Relaxed structures: Fm-3m Ag(110) on P6/mmm Li3N(10-10)

6 cells of Ag(110) on 5 of Li3N(10-10), with [001] along [2-423]; the film is strained by +2.0% and −3.5% in the plane and +0.9% along its normal. The learned potential PET-MAD placed the film on the substrate, for up to three pairs of terminations. DFT then relaxed up to 6 Å on each side of the interface, with the rest of the substrate held and the rest of the film rigid, and the same atoms of each slab alone.

The interface (Ag48Li120N40), relaxed in r2SCAN+rVV10:
208
Lattice="-7.2212 3.8532 0 -3.6106 -7.7063 0 0 0 50.4" pbc="T T F"
Li -3.608 -5.784 7.375
Li -7.218 -1.931 7.375
Li -3.608 -1.931 7.375
Li -7.218 1.922 7.375
Li -3.608 1.922 7.375
N -5.417 -5.782 8.428
Li -9.023 -3.854 8.375
Li -5.412 -3.854 8.375
N -9.027 -1.928 8.428
N -5.417 -1.928 8.428
N -1.806 -1.928 8.428
Li -9.023 -0.001 8.375
Li -5.412 -0.001 8.375
Li -1.801 -0.001 8.375
N -5.416 1.925 8.428
Li -3.614 -5.782 9.464
Li -7.224 -1.929 9.464
Li -3.614 -1.929 9.464
Li -7.224 1.924 9.464
Li -3.614 1.924 9.464
Li -5.422 -5.778 10.487
Li -9.032 -1.925 10.487
Li -5.422 -1.925 10.487
Li -1.811 -1.925 10.487
Li -5.422 1.928 10.487
Li -3.61 -7.705 11.528
N -3.611 -5.779 11.527
Li -7.221 -3.851 11.528
Li -3.61 -3.851 11.528
N -7.222 -1.925 11.527
N -3.611 -1.925 11.527
Li -7.221 0.002 11.528
Li -3.61 0.002 11.528
N -7.222 1.928 11.527
N -3.611 1.928 11.527
Li -5.416 -5.78 12.553
Li -9.027 -1.927 12.553
Li -5.416 -1.927 12.553
Li -1.805 -1.927 12.553
Li -5.416 1.927 12.553
Li -3.611 -5.78 13.596
Li -7.221 -1.927 13.596
Li -3.611 -1.927 13.596
Li -7.221 1.927 13.596
Li -3.611 1.927 13.596
N -5.416 -5.78 14.638
Li -9.026 -3.853 14.638
Li -5.416 -3.853 14.638
Li -1.805 -3.853 14.638
N -9.027 -1.927 14.638
N -5.416 -1.927 14.638
N -1.805 -1.927 14.638
Li -5.416 0 14.638
Li -1.805 0 14.638
N -5.416 1.927 14.638
Li -3.611 -5.78 15.68
Li -7.221 -1.927 15.68
Li -3.611 -1.927 15.68
Li -7.221 1.927 15.68
Li -3.611 1.927 15.68
Li -5.416 -5.78 16.722
Li -9.027 -1.927 16.722
Li -5.416 -1.927 16.722
Li -1.805 -1.927 16.722
Li -5.416 1.927 16.722
N -3.611 -5.78 17.765
Li -7.221 -3.853 17.765
Li -3.611 -3.853 17.765
N -7.221 -1.927 17.765
N -3.611 -1.927 17.765
Li -7.221 0 17.765
Li -3.611 0 17.765
Li 0 0 17.765
N -7.221 1.927 17.765
N -3.611 1.927 17.765
Li -5.416 -5.78 18.807
Li -9.027 -1.927 18.807
Li -5.416 -1.927 18.807
Li -1.805 -1.927 18.807
Li -5.416 1.927 18.807
Li -3.611 -5.78 19.849
Li -7.221 -1.927 19.849
Li -3.611 -1.927 19.849
Li -7.221 1.927 19.849
Li -3.611 1.927 19.849
N -5.416 -5.78 20.892
Li -9.026 -3.853 20.892
Li -5.416 -3.853 20.892
Li -1.805 -3.853 20.892
N -9.027 -1.927 20.892
N -5.416 -1.927 20.892
N -1.805 -1.927 20.892
Li -5.416 0 20.892
Li -1.805 0 20.892
N -5.416 1.927 20.892
Li -3.611 -5.78 21.934
Li -7.221 -1.927 21.934
Li -3.611 -1.927 21.934
Li -7.221 1.927 21.934
Li -3.611 1.927 21.934
Li -5.416 -5.78 22.976
Li -9.027 -1.927 22.976
Li -5.416 -1.927 22.976
Li -1.805 -1.927 22.976
Li -5.416 1.927 22.976
N -3.611 -5.78 24.018
Li -7.221 -3.853 24.018
Li -3.611 -3.853 24.018
N -7.221 -1.927 24.018
N -3.611 -1.927 24.018
Li -7.221 0 24.018
Li -3.611 0 24.018
Li 0 0 24.018
N -7.221 1.927 24.018
N -3.611 1.927 24.018
Li -5.416 -5.78 25.061
Li -9.027 -1.927 25.061
Li -5.416 -1.927 25.061
Li -1.805 -1.927 25.061
Li -5.416 1.927 25.061
Li -3.611 -5.78 26.103
Li -7.221 -1.927 26.103
Li -3.611 -1.927 26.103
Li -7.221 1.927 26.103
Li -3.611 1.927 26.103
N -5.414 -5.78 27.062
Li -9.03 -3.851 27.118
Li -5.421 -3.859 27.107
N -8.998 -1.934 27.102
Li -1.798 0.008 27.097
N -5.449 1.939 27.093
N -5.42 -1.929 27.166
N -1.802 -1.918 27.167
Li -9.006 -0.005 27.175
Li -5.441 0.011 27.17
Li -3.611 -1.909 28.146
Li -3.421 -5.847 28.21
Li -7.346 -1.959 28.226
Li -7.09 1.964 28.231
Li -3.829 2.005 28.221
Li -5.426 -5.788 28.982
Li -5.426 -1.946 29.212
Li -1.796 -1.889 29.213
Li -8.996 -2.013 29.829
Li -5.464 2.032 29.876
Li -3.712 -3.841 30.133
N -3.714 -5.793 30.17
N -7.13 -5.737 30.177
N -3.611 -1.912 30.208
Li -3.494 0.016 30.159
N -7.077 -1.875 30.345
Li -7.226 0.003 30.25
N -7.378 1.883 30.359
Li -7.104 -3.798 30.583
Li -0.17 -0.032 30.603
Li -5.417 -5.701 31.016
Li -1.953 -2.2 31.336
Li -5.272 -1.657 31.335
Li -3.08 -5.565 31.906
Li -4.129 1.717 31.918
Ag -7.723 -1.463 32.496
Ag -6.732 1.402 32.508
Ag -9.055 -3.877 33.071
Ag -4.191 -3.302 33.057
Ag -3.102 -0.646 33.053
Ag -5.433 -5.848 33.396
Ag -1.705 -3.041 34.233
Ag -5.565 -0.917 34.255
Ag -6.652 -3.528 34.374
Ag -0.621 -0.441 34.381
Ag -2.929 -5.524 34.47
Ag -4.351 1.58 34.462
Ag -4.232 -3.246 35.849
Ag -7.808 -1.343 35.841
Ag -3.043 -0.706 35.846
Ag -6.69 1.237 35.841
Ag -9.055 -3.904 35.915
Ag -5.444 -5.829 36.045
Ag -6.647 -3.564 37.331
Ag -1.842 -2.945 37.3
Ag -5.434 -1.01 37.302
Ag -0.63 -0.391 37.332
Ag -3.008 -5.504 37.354
Ag -4.269 1.549 37.352
Ag -5.444 -5.83 38.794
Ag -9.055 -3.904 38.794
Ag -4.24 -3.261 38.794
Ag -7.851 -1.335 38.794
Ag -3.037 -0.693 38.794
Ag -6.647 1.234 38.794
Ag -3.037 -5.504 40.234
Ag -6.648 -3.577 40.234
Ag -1.834 -2.935 40.234
Ag -5.444 -1.008 40.234
Ag -0.63 -0.366 40.234
Ag -4.241 1.561 40.234
Ag -5.446 -5.83 41.735
Ag -9.056 -3.903 41.735
Ag -4.242 -3.261 41.735
Ag -7.853 -1.334 41.735
Ag -3.038 -0.692 41.735
Ag -6.649 1.235 41.735
Ag -3.041 -5.507 43.08
Ag -6.651 -3.581 43.08
Ag -1.837 -2.939 43.08
Ag -5.448 -1.012 43.08
Ag -0.634 -0.37 43.08
Ag -4.244 1.557 43.08

The strained slab of Fm-3m Ag(110) alone (Ag48), relaxed in r2SCAN+rVV10:
48
Lattice="-7.2212 3.8532 0 -3.6106 -7.7063 0 0 0 23.04" pbc="T T F"
Ag -5.448 -5.829 6.503
Ag -9.059 -3.902 6.503
Ag -4.244 -3.26 6.503
Ag -7.855 -1.333 6.503
Ag -3.041 -0.691 6.503
Ag -6.651 1.236 6.503
Ag -3.039 -5.509 7.85
Ag -6.65 -3.582 7.85
Ag -1.836 -2.94 7.85
Ag -5.446 -1.014 7.85
Ag -0.632 -0.371 7.85
Ag -4.243 1.555 7.85
Ag -5.445 -5.831 9.354
Ag -9.056 -3.905 9.354
Ag -4.242 -3.262 9.354
Ag -7.852 -1.336 9.354
Ag -3.038 -0.694 9.354
Ag -6.649 1.233 9.354
Ag -3.038 -5.512 10.792
Ag -6.649 -3.585 10.792
Ag -1.835 -2.943 10.792
Ag -5.446 -1.017 10.792
Ag -0.631 -0.374 10.792
Ag -4.242 1.552 10.792
Ag -5.446 -5.834 12.251
Ag -9.057 -3.908 12.251
Ag -4.242 -3.265 12.251
Ag -7.853 -1.339 12.251
Ag -3.039 -0.697 12.251
Ag -6.65 1.23 12.251
Ag -3.039 -5.508 13.691
Ag -6.65 -3.581 13.691
Ag -1.836 -2.939 13.691
Ag -5.447 -1.012 13.691
Ag -0.632 -0.37 13.691
Ag -4.243 1.557 13.691
Ag -5.448 -5.833 15.192
Ag -9.058 -3.907 15.192
Ag -4.244 -3.265 15.192
Ag -7.855 -1.338 15.192
Ag -3.04 -0.696 15.192
Ag -6.651 1.231 15.192
Ag -3.043 -5.511 16.537
Ag -6.653 -3.585 16.537
Ag -1.839 -2.942 16.537
Ag -5.45 -1.016 16.537
Ag -0.636 -0.374 16.537
Ag -4.246 1.553 16.537
